Relaxed surfaces of Na2MoO4 (R-3)

Miller indices refer to the conventional cell with roughly a = 15.9 Å, c = 10.6 Å. A slab's termination, or an adsorbate's site, needn't be the most stable one. Unless it was free, the lattice is the bulk crystal's, which may come from another functional.

A (21-31) slab (18 Mo, 36 Na and 72 O atoms), relaxed in r2SCAN with the first 48 atoms held:
126
Lattice="9.728 0 0 -0.9753 16.8235 0 0 0 29.5095" pbc="T T F"
O 7.592 9.809 11.834
Na 0.583 6.884 12.036
Na 6.589 14.04 12.375
Na 2.164 10.095 12.509
Na 9.145 0.428 12.848
O 1.161 14.327 13.05
O 2.321 7.906 13.143
Na 3.235 15.18 13.069
O 8.479 2.576 13.216
Na 7.006 6.124 13.332
O 5.131 7.375 13.409
O 8.341 13.192 13.56
O 4.696 13.494 13.563
O 2.458 1.809 13.75
Na 1.757 4.013 13.742
O 8.974 7.152 13.816
Na 7.8 11.011 13.752
Mo 3.562 7.246 14.219
O 2.831 11.373 14.226
Mo -0.137 14.245 14.24
O -0.837 15.849 14.501
O 3.236 5.546 14.608
O 5.677 10.955 14.633
Mo 4.358 12.143 14.654
Mo 8.288 3.215 14.855
O 6.968 4.402 14.876
O -0.319 9.812 14.901
O 2.78 16.332 15.008
Mo 3.055 1.113 15.27
O 0.087 3.984 15.283
Mo 9.083 8.111 15.291
O 3.671 8.205 15.693
Na 4.846 4.346 15.758
Na 1.161 11.345 15.767
O 0.459 13.549 15.76
O 7.95 1.863 15.947
O 4.305 2.165 15.949
O 7.515 7.982 16.101
Na 5.64 9.233 16.177
O 4.166 12.782 16.294
Na 9.411 0.178 16.44
O 0.596 7.451 16.366
O 1.757 1.031 16.46
Na 3.501 14.929 16.661
Na 0.754 5.262 17.001
Na 6.056 1.317 17.134
Na 2.334 8.474 17.474
O 5.053 5.548 17.675
O 8.123 6.657 8.382
Na 8.289 1.845 8.468
Na 6.31 9.648 8.513
Na 0.484 7.261 8.6
O 8.05 16.588 8.583
O 4.71 11.234 8.651
O 1.195 16.099 8.85
O 5.831 5.06 8.853
Na 3.045 14.958 8.876
O 1.731 5.478 9.061
O 8.329 10.457 9.131
Na 6.891 14.393 9.121
O 5.08 15.904 9.136
O -0.08 3.265 9.44
Na 4.843 3.252 9.458
Mo 6.852 6.315 9.538
Mo -0.355 16.122 9.672
O 5.938 7.821 9.799
O 6.568 1.779 10.09
O 2.768 2.989 10.128
Mo 1.368 4.089 10.051
O 2.946 13.069 10.052
Mo 4.379 12.012 10.186
O -0.773 14.489 10.22
O 0.049 8.378 10.487
O 5.782 13.037 10.543
Mo 6.192 0.09 10.575
Mo 8.938 9.931 10.691
O 0.73 0.4 11.052
O 7.498 5.696 11.091
Na 0.88 13.166 11.072
Na 8.167 3.522 11.212
O 4.642 0 11.416
O 4.139 10.761 11.418
O 0.393 11.053 11.383
Na 2.732 1.235 11.571
O 6.46 16.24 11.627
O 0.976 4.639 11.693
Na 5.505 8.931 11.768
Na 7.141 6.426 17.742
O 1.941 10.719 17.817
Na 0.186 14.123 17.939
O 5.21 15.941 17.883
O 2.524 4.305 18.126
O 8.507 4.596 18.091
O 8.004 15.357 18.093
Na 4.478 11.835 18.298
Na 2.037 2.191 18.437
O 5.148 9.662 18.418
O 2.188 14.958 18.457
Mo 3.708 5.427 18.818
Mo 6.454 15.267 18.935
O 6.863 2.321 18.967
O 2.869 6.979 19.023
O 3.691 0.868 19.289
Mo 8.267 3.346 19.324
O 0.15 12.368 19.382
O 6.078 13.578 19.419
O -0.028 2.289 19.457
Mo 1.55 11.269 19.459
O 6.708 7.537 19.711
Mo 2.298 16.059 19.838
Mo 5.794 9.042 19.972
O 2.998 12.092 20.069
Na 7.803 12.106 20.052
Na 5.754 0.965 20.389
O 4.317 4.9 20.378
O 1.186 9.88 20.448
O 6.59 16.277 20.373
Na 9.601 0.399 20.633
O 6.815 10.297 20.657
O 0.747 16.082 20.66
O 7.936 4.123 20.859
Na 2.434 8.096 20.91
O 3.621 15.593 20.927
Na 6.335 5.709 20.997
Na 4.356 13.512 21.042
O 4.522 8.701 21.128

A (11-20) slab (12 Mo, 24 Na and 48 O atoms), relaxed in r2SCAN with the first 42 atoms held:
84
Lattice="9.728 0 0 3.8928 9.9224 0 0 0 30.1432" pbc="T T F"
Na 4.846 0.936 11.816
Mo 7.455 7.574 11.826
Na 6.056 4.257 12.011
O 3.139 7.47 12.226
O 7.129 9.261 12.274
O 9.815 1.034 12.405
O 6.214 6.489 12.47
O 9.024 7.083 12.483
O 6.968 0.475 12.57
O 4.305 2.954 12.664
O 1.757 4.196 12.741
O 7.95 3.22 12.807
Mo 8.288 1.515 13.142
Na 10.899 8.154 13.133
Na 9.411 4.941 13.156
Na 1.757 0.291 13.755
Mo 3.055 3.569 13.755
Na 4.476 6.877 13.926
O 3.755 4.866 14.735
O 2.458 2.244 14.776
O 8.479 1.316 14.89
O 5.142 8.606 15.253
O 9.866 5.057 15.408
O 11.163 7.678 15.367
Na 9.145 3.045 16.217
Mo 10.566 6.354 16.388
Na 11.864 9.632 16.388
Na 2.722 1.769 17.01
Na 4.21 4.981 16.987
Mo 5.333 8.407 17.001
O 5.671 6.702 17.336
O 11.864 5.727 17.402
O 9.316 6.968 17.479
O 6.652 9.448 17.573
O 4.597 2.84 17.66
O 7.407 3.433 17.673
O 3.806 8.888 17.738
O 6.492 0.662 17.869
O 10.482 2.452 17.917
Na 7.565 5.666 18.132
Mo 6.166 2.348 18.317
Na 8.775 8.987 18.327
O 4.418 2.734 7.65
O 3.026 0.195 7.694
O 8.535 4.634 7.89
Na 6.208 8.253 8.508
Na 5.081 4.579 8.612
Mo 3.842 1.421 8.65
O 8.809 2.044 9.298
Na 9.556 6.66 9.298
Mo 8.405 3.782 9.401
Na 7.338 0.334 9.536
O 5.185 0.681 9.559
O 11.386 7.93 9.833
O 2.704 2.064 9.867
O 3.587 5.771 9.894
O 4.439 8.559 9.86
O 6.725 3.963 9.95
O 7.543 7.406 10.063
Na 0.83 0.911 10.264
Na 2.064 4.088 10.541
O 9.557 4.636 10.461
Mo 3.23 7.415 10.467
Na 11.557 5.834 19.602
Mo 10.391 2.507 19.677
O 4.064 5.286 19.682
Na 12.791 9.011 19.879
O 6.077 2.517 20.08
O 10.034 4.152 20.249
O 6.896 5.959 20.193
O 9.182 1.363 20.283
O 2.235 1.993 20.31
O 10.917 7.859 20.277
O 8.436 9.241 20.584
Na 6.283 9.588 20.608
Mo 5.216 6.14 20.743
Na 4.065 3.262 20.846
O 4.811 7.879 20.845
Na 8.54 5.343 21.531
Mo 9.779 8.501 21.493
Na 7.413 1.67 21.635
O 5.085 5.289 22.253
O 10.595 9.727 22.449
O 9.202 7.188 22.493

A (01-12) slab (18 Mo, 36 Na and 72 O atoms), relaxed in r2SCAN with the first 60 atoms held:
126
Lattice="9.728 0 0 0 15.6854 0 0 0 30.2849" pbc="T T F"
O 9.641 5.176 11.627
Na 4.882 4.587 11.726
O 4.675 2.331 11.896
Na 8.974 3.061 11.957
O 3.236 10.64 12
O 2.76 5.341 12.187
Na 7.971 6.526 12.371
O 6.672 0.337 12.566
Na 2.601 1.915 12.642
Na 7.127 13.77 12.682
O 3.056 15.349 12.757
Na 1.757 9.16 12.953
O 6.968 10.344 13.137
O 6.492 5.046 13.324
Na 0.754 12.625 13.366
O 5.053 13.355 13.427
Na 4.846 11.098 13.597
O 0.087 10.509 13.696
O 8.479 8.024 13.978
Mo 3.756 14.369 14.055
O 9.132 2.602 14.19
Mo 8.288 9.772 14.177
Na 2.722 5.904 14.43
O 8.589 13.421 14.403
Na 7.394 1.145 14.578
O 2.505 13.278 14.669
O 2.213 2.589 14.784
O 2.458 8.138 14.906
Mo 6.166 4.597 15.01
O 0.754 4.997 15.114
O 6.057 2.845 15.171
Mo 0.645 3.246 15.275
O 4.352 15.39 15.379
O 4.597 5.254 15.501
O 4.305 10.25 15.616
Na 9.145 6.698 15.707
Na 4.088 1.938 15.854
O 7.95 10.107 15.882
O 7.407 5.241 16.095
Mo 8.251 13.756 16.108
Mo 3.055 9.159 16.23
O 8.059 15.504 16.307
O 6.724 13.019 16.589
Na 1.965 12.43 16.688
O 1.757 10.173 16.858
Na 6.056 10.903 16.919
O 0.319 2.797 16.961
O 9.57 13.184 17.148
Na 5.053 14.369 17.332
O 3.755 8.18 17.528
Na 4.21 5.927 17.643
Na 9.411 9.758 17.603
O 0.138 7.506 17.718
Na 8.567 1.317 17.914
O 4.051 2.501 18.098
Na 7.565 4.782 18.328
O 3.574 12.888 18.285
O 2.136 5.512 18.389
Na 1.928 3.255 18.559
O 6.897 2.667 18.658
O 5.931 7.199 7.801
Na 0.443 4.622 7.984
Na 1.735 13.599 8.224
O 9.558 2.414 8.344
O 8.145 5.44 8.28
O 2.58 2.846 8.456
O 9.416 12.814 8.464
Na 7.478 3.235 8.696
Na 3.716 4.744 8.672
O 1.627 0.1 8.849
Mo 6.785 6.336 9.015
Mo 1.309 1.825 9.126
O 2.374 10.201 9.276
O 1.797 5.645 9.449
O 5.682 5.063 9.651
Na 0.534 9.025 9.685
Na 5.396 13.675 9.738
O 5.126 10.795 9.877
O 3.225 12.88 9.933
O 5.341 0.225 10.007
Mo 8.957 12.409 10.102
O 7.331 7.438 10.314
O 8.881 10.645 10.28
Mo 3.46 11.118 10.291
O 7.373 13.084 10.519
O 7.235 2.354 10.655
Na 6.875 9.714 10.807
O 1.165 2.084 10.877
Na 2.092 14.681 10.868
Mo 1.433 5.934 11.164
O 0.43 13.118 11.206
Mo 5.955 1.287 11.264
O 1.217 7.668 11.385
O 5.594 0.175 18.9
Mo 0.855 6.556 19.021
Mo 5.377 1.909 19.121
O 6.381 10.41 19.078
O 5.645 5.758 19.408
Na 4.718 8.847 19.417
Na 9.663 13.814 19.478
O 9.304 5.488 19.63
O 9.166 10.444 19.766
O 9.207 0.405 19.971
Mo 3.351 12.41 19.994
O 7.658 12.883 20.005
Mo 7.582 11.119 20.183
O 1.469 7.618 20.278
O 3.585 10.648 20.352
O 1.685 12.733 20.408
Na 1.415 9.853 20.547
O 1.129 2.78 20.634
Na 6.276 14.503 20.6
O 5.014 2.198 20.836
O 4.437 13.328 21.009
Mo 5.501 6.018 21.159
Mo 0.025 1.506 21.27
O 5.184 7.743 21.436
Na 3.094 3.099 21.613
Na 9.061 4.608 21.589
O 4.23 4.997 21.829
O 7.123 10.714 21.821
O 6.981 5.428 21.941
O 8.393 2.402 22.005
Na 5.075 9.929 22.061
Na 6.367 3.22 22.301
O 0.88 0.644 22.484
